Relaxed structures from a DFT study of Si at the coincidence interface of Ir(111) with Ta-terminated WC-type TaN(0001)

They can include metastable forms and reference structures, such as a clean host or a free molecule. Learned potentials proposed many of the starting structures, and made any amorphous part.

A periodic cell (Ir95N39SiTa52), relaxed in r2SCAN with the first 42 atoms held:
187
Lattice="10.8748 0 0 -5.4374 9.4178 0 -5.4374 3.1393 24.319" pbc="T T T"
N 0.795 2.905 20.418
N 3.692 3.577 20.423
N -1.303 5.081 20.423
N 1.629 5.771 20.401
N -6.347 6.482 20.418
N -0.437 7.926 20.418
N 2.497 8.655 20.423
N -4.267 4.31 20.462
N -3.405 7.219 20.454
N -5.475 9.406 20.454
N -2.546 10.105 20.454
N 0.405 10.814 20.462
N -7.564 11.607 20.462
Ta 5.283 3.018 21.908
Ta -2.583 3.983 21.908
Ta 0.355 4.648 21.879
Ta 3.238 5.229 21.879
Ta -4.751 5.972 21.906
Ta -1.693 6.804 21.905
Ta 1.294 7.435 21.879
Ta -6.691 8.131 21.905
Ta -3.809 8.91 21.89
Ta -0.793 9.563 21.906
Ta -8.689 10.312 21.908
Ta -5.882 11.196 21.906
Ta -3.043 11.796 21.905
Ir 1.629 5.771 24.042
Ir 0.355 3.316 24.122
Ir 3.125 3.526 24.098
Ir -1.063 5.597 24.098
Ir -6.483 5.896 24.122
Ir -5.123 8.137 24.125
Ir 0.139 8.101 24.122
Ir -8.05 8.189 24.098
Ir -2.482 8.158 24.125
Ir -3.821 10.435 24.125
Ir -3.694 5.772 24.177
Ir -6.584 10.38 24.177
Ir -1.148 10.579 24.177
Ir -2.432 3.304 24.312
Ir -5.079 3.487 24.312
Ir -9.352 10.521 24.312
Ir 3.016 1.801 2.132
Ir 5.719 1.819 2.105
Ir 0.273 1.896 2.138
Ir 8.417 1.874 2.096
Ir -1.132 4.214 2.101
Ir 1.64 4.196 2.09
Ir 4.337 4.162 2.1
Ir 7.025 4.185 2.094
Ir -2.513 6.538 2.129
Ir 0.247 6.535 2.089
Ir 5.643 6.54 2.133
Ir 2.969 6.572 2.087
Ir -1.062 8.864 2.138
Ir 1.645 8.921 2.1
Ir 4.353 8.96 2.13
Ir -3.817 8.907 2.204
Ir 4.339 1.045 4.335
Ir 7.063 1.049 4.313
Ir -1.102 1.075 4.329
Ir -2.466 3.421 4.312
Ir 0.255 3.436 4.324
Ir 2.96 3.416 4.325
Ir 5.676 3.405 4.316
Ir -3.839 5.756 4.32
Ir -1.1 5.769 4.325
Ir 1.613 5.767 4.305
Ir 4.309 5.757 4.316
Ir 0.273 8.102 4.327
Ir 2.977 8.113 4.324
Ir 1.606 1.07 4.359
Ir -5.193 8.112 4.359
Ir -2.455 8.114 4.358
Ir -1.116 2.614 6.535
Ir 4.3 2.643 6.526
Ir 7.041 2.622 6.506
Ir -2.441 4.982 6.524
Ir 5.695 4.976 6.511
Ir -3.817 7.328 6.542
Ir -2.468 9.7 6.537
Ir 0.236 9.692 6.529
Ir 2.943 9.671 6.514
Ir 1.589 2.64 6.558
Ir 0.261 4.982 6.571
Ir 2.96 4.994 6.565
Ir -1.093 7.337 6.561
Ir 1.603 7.33 6.57
Ir 4.322 7.315 6.559
Ir -5.2 9.673 6.551
Ir 2.913 1.842 8.741
Ir 8.378 1.784 8.706
Ir 5.621 1.87 8.705
Ir 4.336 4.219 8.73
Ir 7.089 4.196 8.687
Ir -2.451 6.55 8.747
Ir 0.215 1.797 8.762
Ir -1.084 4.154 8.754
Ir 1.632 4.188 8.813
Ir 0.237 6.536 8.807
Ir 5.717 6.52 8.75
Ir 2.96 6.559 8.804
Ir -3.844 8.879 8.765
Ir -1.162 8.938 8.786
Ir 1.547 8.905 8.757
Ir 4.307 8.87 8.755
Si -5.169 8.179 10.802
Ir -2.434 3.304 10.889
Ir 5.754 3.511 10.851
Ir 1.445 10.508 10.894
Ir -3.668 5.683 11.038
Ir -2.494 8.083 11.047
Ir -6.667 10.359 11.008
Ir -1.229 10.627 11.02
Ir 0.42 3.302 11.106
Ir 3.162 3.684 11.143
Ir -1.031 5.591 11.103
Ir 0.116 8.101 11.096
Ir 2.71 8.201 11.126
Ir -3.972 10.322 11.076
Ir 1.63 5.795 11.184
Ir 4.452 6.157 11.176
Ta -0.434 1.761 13.293
Ta 2.418 2.396 13.262
Ta 5.288 3.027 13.271
Ta -2.544 3.976 13.294
Ta 0.356 4.649 13.329
Ta 3.263 5.253 13.333
Ta -4.71 5.989 13.308
Ta -1.676 6.812 13.3
Ta 1.299 7.446 13.338
Ta -6.666 8.159 13.277
Ta -3.771 8.937 13.289
Ta -0.765 9.588 13.283
Ta 2.205 10.312 13.278
N -2.106 2.19 14.739
N -4.247 4.33 14.733
N -3.386 7.222 14.745
N -5.455 9.422 14.735
N -2.538 10.101 14.724
N 0.411 10.821 14.737
N 0.808 2.906 14.771
N 3.708 3.583 14.763
N -1.287 5.084 14.783
N 1.643 5.776 14.802
N 4.553 6.494 14.779
N -0.425 7.938 14.783
N 2.521 8.662 14.767
Ta 2.478 2.386 16.154
Ta 5.404 3.107 16.153
Ta -2.553 3.85 16.162
Ta 0.384 4.573 16.178
Ta 3.312 5.287 16.177
Ta -4.644 6.015 16.168
Ta -1.712 6.744 16.169
Ta 1.232 7.468 16.18
Ta -6.715 8.198 16.161
Ta -3.797 8.912 16.156
Ta -0.859 9.631 16.16
Ta 2.071 10.37 16.157
Ta -5.885 11.101 16.162
N 0.803 2.874 17.595
N 3.732 3.585 17.594
N -4.228 4.319 17.599
N -1.305 5.054 17.6
N 1.638 5.774 17.601
N -6.31 6.501 17.599
N -3.39 7.223 17.6
N -0.455 7.949 17.599
N 2.487 8.683 17.597
N -5.47 9.403 17.596
N -2.541 10.115 17.594
N 0.391 10.841 17.596
N -7.565 11.579 17.598
Ta 5.396 3.104 19.035
Ta -2.56 3.848 19.037
Ta 0.374 4.571 19.022
Ta 3.303 5.282 19.022
Ta -4.653 6.009 19.034
Ta -1.721 6.741 19.031
Ta 1.223 7.465 19.022
Ta -6.726 8.193 19.03
Ta -3.804 8.912 19.033
Ta -0.867 9.629 19.032
Ta -8.812 10.366 19.036
Ta -5.893 11.098 19.032
Ta -2.966 11.802 19.027

A periodic cell (Ir95N39SiTa52), relaxed in r2SCAN with the first 42 atoms held:
187
Lattice="10.8748 0 0 -5.4374 9.4178 0 -5.4374 3.1393 24.319" pbc="T T T"
N 0.795 2.905 20.418
N 3.692 3.577 20.423
N -1.303 5.081 20.423
N 1.629 5.771 20.401
N -6.347 6.482 20.418
N -0.437 7.926 20.418
N 2.497 8.655 20.423
N -4.267 4.31 20.462
N -3.405 7.219 20.454
N -5.475 9.406 20.454
N -2.546 10.105 20.454
N 0.405 10.814 20.462
N -7.564 11.607 20.462
Ta 5.283 3.018 21.908
Ta -2.583 3.983 21.908
Ta 0.355 4.648 21.879
Ta 3.238 5.229 21.879
Ta -4.751 5.972 21.906
Ta -1.693 6.804 21.905
Ta 1.294 7.435 21.879
Ta -6.691 8.131 21.905
Ta -3.809 8.91 21.89
Ta -0.793 9.563 21.906
Ta -8.689 10.312 21.908
Ta -5.882 11.196 21.906
Ta -3.043 11.796 21.905
Ir 1.629 5.771 24.042
Ir 0.355 3.316 24.122
Ir 3.125 3.526 24.098
Ir -1.063 5.597 24.098
Ir -6.483 5.896 24.122
Ir -5.123 8.137 24.125
Ir 0.139 8.101 24.122
Ir -8.05 8.189 24.098
Ir -2.482 8.158 24.125
Ir -3.821 10.435 24.125
Ir -3.694 5.772 24.177
Ir -6.584 10.38 24.177
Ir -1.148 10.579 24.177
Ir -2.432 3.304 24.312
Ir -5.079 3.487 24.312
Ir -9.352 10.521 24.312
Ir 3.027 1.806 2.128
Ir 5.731 1.824 2.095
Ir 0.282 1.905 2.14
Ir 8.427 1.88 2.095
Ir -1.12 4.218 2.099
Ir 1.651 4.199 2.085
Ir 4.348 4.166 2.099
Ir 7.036 4.188 2.096
Ir -2.504 6.54 2.129
Ir 0.256 6.537 2.091
Ir 5.654 6.54 2.136
Ir 2.978 6.574 2.087
Ir -1.052 8.87 2.134
Ir 1.657 8.928 2.097
Ir 4.358 8.958 2.139
Ir -3.801 8.903 2.205
Ir 4.361 1.045 4.329
Ir -1.086 1.083 4.329
Ir 7.077 1.054 4.314
Ir -2.45 3.431 4.316
Ir 0.273 3.436 4.313
Ir 2.98 3.418 4.324
Ir 5.696 3.408 4.313
Ir -3.827 5.763 4.332
Ir -1.084 5.777 4.327
Ir 1.626 5.771 4.308
Ir 4.322 5.76 4.322
Ir -2.447 8.12 4.348
Ir 0.287 8.107 4.321
Ir 2.994 8.124 4.316
Ir 1.626 1.075 4.352
Ir -5.179 8.117 4.358
Ir -1.091 2.625 6.529
Ir 1.604 2.649 6.547
Ir 4.323 2.649 6.527
Ir 7.069 2.63 6.51
Ir -2.417 4.997 6.533
Ir 5.711 4.99 6.534
Ir -3.791 7.337 6.548
Ir 4.336 7.321 6.548
Ir -2.461 9.701 6.538
Ir 0.262 9.695 6.529
Ir 2.981 9.661 6.522
Ir 0.275 5.004 6.577
Ir 2.971 4.993 6.564
Ir -1.06 7.345 6.562
Ir 1.617 7.33 6.561
Ir -5.18 9.686 6.552
Ir 8.403 1.784 8.703
Ir 2.955 1.857 8.743
Ir 5.668 1.884 8.697
Ir 7.12 4.216 8.701
Ir -2.389 6.571 8.748
Ir -3.81 8.902 8.748
Ir 1.572 8.882 8.747
Ir 4.341 8.867 8.742
Ir 0.246 1.81 8.768
Ir -1.063 4.171 8.76
Ir 1.632 4.2 8.797
Ir 4.355 4.244 8.751
Ir 2.958 6.558 8.793
Ir 5.75 6.554 8.767
Ir -1.132 8.972 8.762
Si 0.248 6.518 8.855
Ir -2.431 3.3 10.884
Ir 5.768 3.485 10.866
Ir 1.513 10.482 10.885
Ir -3.687 5.729 11.013
Ir -5.127 8.09 11.049
Ir 0.18 8.071 10.992
Ir -6.616 10.379 11.002
Ir -1.128 10.592 11
Ir 0.341 3.343 11.073
Ir 3.086 3.525 11.091
Ir -1.061 5.582 11.143
Ir 4.367 5.854 11.066
Ir 2.832 8.136 11.078
Ir -2.439 8.153 11.063
Ir -3.845 10.449 11.05
Ir 1.641 5.75 11.189
Ta -0.448 1.768 13.286
Ta 2.398 2.369 13.292
Ta 5.297 3.024 13.283
Ta -2.578 3.983 13.285
Ta 0.348 4.648 13.335
Ta 3.24 5.218 13.325
Ta -4.747 5.973 13.285
Ta -1.7 6.822 13.3
Ta 1.291 7.44 13.315
Ta 4.183 8.138 13.286
Ta -3.81 8.915 13.282
Ta -0.783 9.57 13.276
Ta 2.183 10.322 13.287
N -2.118 2.188 14.738
N -4.263 4.319 14.736
N -3.408 7.221 14.734
N -5.473 9.406 14.733
N -2.544 10.104 14.732
N 0.401 10.815 14.735
N 0.796 2.9 14.78
N 3.696 3.574 14.773
N -1.302 5.081 14.777
N 1.628 5.773 14.796
N 4.529 6.484 14.776
N -0.437 7.93 14.778
N 2.497 8.658 14.77
Ta 2.469 2.382 16.165
Ta 5.393 3.104 16.159
Ta -2.562 3.848 16.16
Ta 0.371 4.57 16.18
Ta 3.299 5.282 16.177
Ta -4.658 6.009 16.162
Ta -1.724 6.74 16.167
Ta 1.219 7.464 16.174
Ta -6.731 8.192 16.162
Ta -3.808 8.911 16.153
Ta -0.87 9.627 16.159
Ta 2.059 10.365 16.159
Ta -5.896 11.097 16.162
N 0.794 2.872 17.599
N 3.725 3.583 17.598
N -4.235 4.318 17.598
N -1.314 5.051 17.599
N 1.63 5.772 17.599
N -6.318 6.497 17.597
N -3.399 7.22 17.596
N -0.463 7.945 17.597
N 2.477 8.68 17.597
N -5.478 9.401 17.595
N -2.548 10.111 17.595
N 0.383 10.838 17.597
N -7.572 11.577 17.598
Ta 5.392 3.103 19.037
Ta -2.564 3.847 19.037
Ta 0.369 4.57 19.022
Ta 3.299 5.281 19.021
Ta -4.657 6.008 19.032
Ta -1.725 6.74 19.03
Ta 1.219 7.463 19.021
Ta -6.73 8.192 19.029
Ta -3.808 8.911 19.032
Ta -0.871 9.627 19.032
Ta -8.816 10.364 19.036
Ta -5.898 11.097 19.032
Ta -2.97 11.8 19.03

A slab (Ir96N39SiTa52, net moment 0.7 μB), relaxed in r2SCAN with the first 42 atoms held:
188
Lattice="10.8748 0 0 -5.4374 9.4178 0 0 0 34.94" pbc="T T F"
N 0.794 2.904 13.614
N 3.691 3.576 13.62
N -1.304 5.081 13.62
N 1.628 5.771 13.597
N 4.528 6.481 13.614
N -0.437 7.926 13.614
N 2.497 8.654 13.62
N 2.89 0.687 13.651
N 5.841 1.395 13.658
N 8.748 2.189 13.658
N 6.608 4.309 13.658
N -3.405 7.219 13.651
N 5.399 9.405 13.651
Ta 4.644 0.145 15.103
Ta 7.623 0.894 15.105
Ta -0.446 1.777 15.103
Ta 2.394 2.377 15.102
Ta 5.282 3.017 15.105
Ta 8.292 3.983 15.105
Ta 0.354 4.648 15.075
Ta 3.237 5.228 15.075
Ta 6.123 5.971 15.103
Ta -1.693 6.804 15.102
Ta 1.293 7.435 15.075
Ta 4.184 8.131 15.102
Ta -3.809 8.91 15.086
Ir 1.628 5.771 17.238
Ir 1.616 1.017 17.322
Ir 0.355 3.316 17.318
Ir 3.124 3.526 17.295
Ir -1.064 5.597 17.295
Ir 4.391 5.895 17.318
Ir 0.139 8.101 17.318
Ir 5.751 8.137 17.322
Ir -2.483 8.158 17.322
Ir 2.824 8.189 17.295
Ir 9.727 0.962 17.374
Ir 4.289 1.16 17.374
Ir 7.18 5.771 17.374
Ir 6.96 1.103 17.509
Ir 8.442 3.304 17.509
Ir 5.795 3.487 17.509
Si 7.065 2.633 4.662
Ta 4.525 0.189 6.508
Ta 7.503 0.872 6.489
Ta -0.424 1.652 6.508
Ta 2.452 2.391 6.51
Ta 5.324 3.132 6.49
Ta 8.371 3.889 6.49
Ta 0.378 4.575 6.501
Ta 3.289 5.285 6.501
Ta 6.22 6.052 6.508
Ta -1.711 6.747 6.51
Ta 1.218 7.451 6.501
Ta 4.143 8.174 6.51
Ta -3.809 8.91 6.514
N 5.805 1.416 7.946
N 8.747 2.147 7.946
N 6.643 4.33 7.946
N 2.884 0.689 7.972
N 0.8 2.865 7.967
N 3.696 3.602 7.967
N -1.284 5.064 7.967
N 1.628 5.771 7.965
N 4.559 6.505 7.967
N -3.4 7.223 7.972
N -0.474 7.941 7.967
N 2.472 8.646 7.967
N 5.401 9.399 7.972
Ta 4.558 0.215 9.361
Ta 7.485 0.943 9.352
Ta -0.462 1.668 9.361
Ta 2.465 2.386 9.363
Ta 5.394 3.112 9.352
Ta 8.318 3.839 9.352
Ta 0.374 4.563 9.355
Ta 3.301 5.288 9.355
Ta 6.227 6.012 9.361
Ta -1.722 6.738 9.363
Ta 1.21 7.461 9.355
Ta 4.141 8.188 9.363
Ta -3.809 8.91 9.37
N 2.887 0.696 10.801
N 5.817 1.423 10.792
N 8.736 2.154 10.792
N 0.791 2.872 10.789
N 3.723 3.589 10.788
N 6.643 4.316 10.792
N -1.308 5.047 10.788
N 1.628 5.771 10.777
N 4.556 6.495 10.789
N -3.396 7.218 10.801
N -0.464 7.944 10.789
N 2.47 8.675 10.788
N 5.393 9.398 10.801
Ta 4.566 0.209 12.232
Ta 7.494 0.945 12.233
Ta -0.462 1.678 12.232
Ta 2.466 2.384 12.228
Ta 5.391 3.104 12.233
Ta 8.312 3.845 12.233
Ta 0.37 4.569 12.214
Ta 3.298 5.282 12.214
Ta 6.218 6.007 12.232
Ta -1.724 6.738 12.228
Ta 1.217 7.461 12.214
Ta 4.142 8.19 12.228
Ta -3.809 8.91 12.237
Ir 0.256 0.257 19.609
Ir 2.977 0.299 19.609
Ir 8.369 0.262 19.647
Ir 1.657 2.651 19.619
Ir 4.362 2.688 19.647
Ir -2.409 4.945 19.648
Ir 0.295 4.965 19.613
Ir 2.992 5.02 19.614
Ir -3.785 7.34 19.609
Ir -1.087 7.307 19.62
Ir 1.597 7.329 19.614
Ir 4.317 7.356 19.619
Ir 5.65 0.263 19.651
Ir -1.049 2.59 19.651
Ir 7.066 2.631 19.712
Ir 5.721 5.043 19.651
Ir 0.289 1.833 21.84
Ir 2.995 1.851 21.842
Ir -1.069 4.182 21.846
Ir 1.645 4.199 21.836
Ir 4.355 4.228 21.846
Ir -2.447 6.549 21.842
Ir 0.261 6.543 21.836
Ir 2.983 6.57 21.836
Ir 5.71 6.578 21.839
Ir -3.808 8.91 21.831
Ir -1.111 8.901 21.84
Ir 1.603 8.902 21.846
Ir 4.342 8.912 21.843
Ir 5.696 1.848 21.861
Ir 8.432 1.835 21.861
Ir 7.074 4.211 21.861
Ir 1.631 1.061 24.075
Ir 4.345 1.056 24.072
Ir 7.065 1.058 24.069
Ir 9.792 1.062 24.072
Ir 0.275 3.416 24.067
Ir 2.99 3.416 24.066
Ir 5.705 3.42 24.069
Ir 8.43 3.416 24.069
Ir -1.09 5.769 24.066
Ir 1.629 5.771 24.057
Ir 4.345 5.776 24.068
Ir 7.063 5.776 24.071
Ir -2.451 8.124 24.076
Ir 0.267 8.121 24.068
Ir 2.987 8.127 24.066
Ir 5.707 8.128 24.075
Ir 0.273 0.278 26.282
Ir 2.989 0.275 26.281
Ir 5.707 0.275 26.278
Ir 8.427 0.277 26.277
Ir -1.086 2.632 26.278
Ir 1.633 2.632 26.279
Ir 4.348 2.631 26.276
Ir 7.067 2.632 26.276
Ir -2.449 4.987 26.276
Ir 0.272 4.985 26.276
Ir 2.989 4.988 26.276
Ir 5.706 4.988 26.278
Ir -3.809 7.342 26.282
Ir -1.09 7.338 26.279
Ir 1.628 7.339 26.276
Ir 4.346 7.343 26.279
Ir 5.708 1.846 28.449
Ir 8.428 1.847 28.448
Ir -1.088 4.2 28.448
Ir 1.633 4.201 28.448
Ir 4.351 4.202 28.448
Ir 7.068 4.202 28.448
Ir 0.27 6.554 28.448
Ir 2.989 6.558 28.448
Ir 1.629 8.911 28.448
Ir 0.272 1.848 28.451
Ir 2.992 1.845 28.452
Ir -2.45 6.555 28.451
Ir 5.707 6.556 28.451
Ir -3.807 8.91 28.454
Ir -1.088 8.909 28.451
Ir 4.349 8.913 28.452

A slab (Ir96N39SiTa52, net moment 0.8 μB), relaxed in r2SCAN with the first 42 atoms held:
188
Lattice="10.8748 0 0 -5.4374 9.4178 0 0 0 34.94" pbc="T T F"
N 0.794 2.904 13.614
N 3.691 3.576 13.62
N -1.304 5.081 13.62
N 1.628 5.771 13.597
N 4.528 6.481 13.614
N -0.437 7.926 13.614
N 2.497 8.654 13.62
N 2.89 0.687 13.651
N 5.841 1.395 13.658
N 8.748 2.189 13.658
N 6.608 4.309 13.658
N -3.405 7.219 13.651
N 5.399 9.405 13.651
Ta 4.644 0.145 15.103
Ta 7.623 0.894 15.105
Ta -0.446 1.777 15.103
Ta 2.394 2.377 15.102
Ta 5.282 3.017 15.105
Ta 8.292 3.983 15.105
Ta 0.354 4.648 15.075
Ta 3.237 5.228 15.075
Ta 6.123 5.971 15.103
Ta -1.693 6.804 15.102
Ta 1.293 7.435 15.075
Ta 4.184 8.131 15.102
Ta -3.809 8.91 15.086
Ir 1.628 5.771 17.238
Ir 1.616 1.017 17.322
Ir 0.355 3.316 17.318
Ir 3.124 3.526 17.295
Ir -1.064 5.597 17.295
Ir 4.391 5.895 17.318
Ir 0.139 8.101 17.318
Ir 5.751 8.137 17.322
Ir -2.483 8.158 17.322
Ir 2.824 8.189 17.295
Ir 9.727 0.962 17.374
Ir 4.289 1.16 17.374
Ir 7.18 5.771 17.374
Ir 6.96 1.103 17.509
Ir 8.442 3.304 17.509
Ir 5.795 3.487 17.509
Si 5.395 9.393 4.619
Ta 4.594 0.215 6.509
Ta 7.497 0.94 6.5
Ta -0.476 1.699 6.482
Ta 2.458 2.378 6.498
Ta 5.393 3.113 6.505
Ta 8.301 3.872 6.509
Ta 0.363 4.577 6.509
Ta 3.281 5.254 6.503
Ta 6.224 6.023 6.5
Ta -1.701 6.737 6.513
Ta 1.201 7.447 6.509
Ta 4.115 8.159 6.481
Ta -3.774 8.902 6.484
N 5.394 9.393 7.949
N 2.9 0.706 7.975
N 5.819 1.421 7.966
N 8.723 2.159 7.975
N 0.797 2.881 7.973
N 3.715 3.588 7.962
N 6.643 4.329 7.967
N -1.306 5.054 7.975
N 1.623 5.763 7.969
N 4.556 6.477 7.971
N -3.387 7.21 7.977
N -0.455 7.943 7.975
N 2.454 8.67 7.974
Ta 4.139 8.185 9.349
Ta 4.56 0.215 9.363
Ta 7.487 0.943 9.36
Ta -0.464 1.668 9.352
Ta 2.466 2.386 9.355
Ta 5.393 3.112 9.36
Ta 8.316 3.842 9.364
Ta 0.37 4.562 9.357
Ta 3.3 5.283 9.353
Ta 6.225 6.012 9.359
Ta -1.72 6.739 9.364
Ta 1.213 7.461 9.357
Ta -3.808 8.91 9.354
N 2.886 0.695 10.799
N 5.817 1.422 10.8
N 8.739 2.154 10.799
N 0.791 2.871 10.79
N 3.721 3.588 10.79
N 6.641 4.32 10.8
N -1.308 5.049 10.794
N 1.628 5.769 10.782
N 4.555 6.496 10.789
N -3.397 7.22 10.8
N -0.463 7.944 10.794
N 2.472 8.674 10.79
N 5.394 9.397 10.792
Ta 4.566 0.209 12.232
Ta 7.495 0.944 12.236
Ta -0.461 1.677 12.228
Ta 2.465 2.383 12.226
Ta 5.391 3.104 12.236
Ta 8.312 3.846 12.237
Ta 0.37 4.569 12.214
Ta 3.297 5.282 12.213
Ta 6.218 6.008 12.231
Ta -1.724 6.739 12.228
Ta 1.218 7.461 12.214
Ta 4.142 8.19 12.223
Ta -3.81 8.91 12.231
Ir 0.256 0.257 19.609
Ir 2.977 0.299 19.609
Ir 8.369 0.262 19.647
Ir 1.656 2.651 19.619
Ir 4.362 2.689 19.647
Ir -2.409 4.945 19.648
Ir 0.295 4.965 19.613
Ir 2.992 5.02 19.614
Ir -3.785 7.34 19.609
Ir -1.088 7.307 19.62
Ir 1.597 7.329 19.614
Ir 4.317 7.356 19.619
Ir 5.65 0.263 19.651
Ir -1.049 2.59 19.651
Ir 7.066 2.631 19.712
Ir 5.721 5.043 19.651
Ir 0.288 1.833 21.84
Ir 2.995 1.851 21.842
Ir -1.069 4.182 21.846
Ir 1.645 4.199 21.836
Ir 4.355 4.228 21.846
Ir -2.448 6.549 21.842
Ir 0.261 6.543 21.836
Ir 2.983 6.57 21.836
Ir 5.71 6.578 21.839
Ir -3.808 8.91 21.831
Ir -1.111 8.901 21.84
Ir 1.603 8.902 21.846
Ir 4.342 8.912 21.843
Ir 5.696 1.848 21.861
Ir 8.432 1.835 21.861
Ir 7.074 4.211 21.861
Ir 1.631 1.061 24.075
Ir 4.345 1.056 24.072
Ir 7.065 1.058 24.069
Ir 9.792 1.062 24.072
Ir 0.275 3.416 24.067
Ir 2.99 3.416 24.066
Ir 5.705 3.42 24.069
Ir 8.43 3.416 24.068
Ir -1.09 5.769 24.066
Ir 1.629 5.771 24.057
Ir 4.345 5.776 24.068
Ir 7.063 5.776 24.071
Ir -2.451 8.124 24.076
Ir 0.267 8.121 24.067
Ir 2.987 8.127 24.066
Ir 5.707 8.128 24.075
Ir 0.272 0.277 26.282
Ir 2.989 0.275 26.281
Ir 5.707 0.275 26.278
Ir 8.427 0.277 26.277
Ir -1.087 2.632 26.278
Ir 1.633 2.632 26.279
Ir 4.348 2.631 26.276
Ir 7.067 2.632 26.276
Ir -2.449 4.987 26.276
Ir 0.272 4.985 26.276
Ir 2.988 4.988 26.276
Ir 5.706 4.988 26.278
Ir -3.809 7.341 26.282
Ir -1.09 7.337 26.279
Ir 1.628 7.339 26.276
Ir 4.346 7.343 26.279
Ir 5.708 1.846 28.449
Ir 8.427 1.847 28.448
Ir -1.088 4.2 28.448
Ir 1.633 4.201 28.448
Ir 4.35 4.202 28.448
Ir 7.067 4.202 28.449
Ir 0.269 6.554 28.448
Ir 2.989 6.557 28.448
Ir 1.629 8.911 28.448
Ir 0.272 1.848 28.451
Ir 2.992 1.845 28.452
Ir -2.45 6.554 28.451
Ir 5.706 6.556 28.451
Ir -3.808 8.91 28.454
Ir -1.088 8.908 28.451
Ir 4.349 8.913 28.452
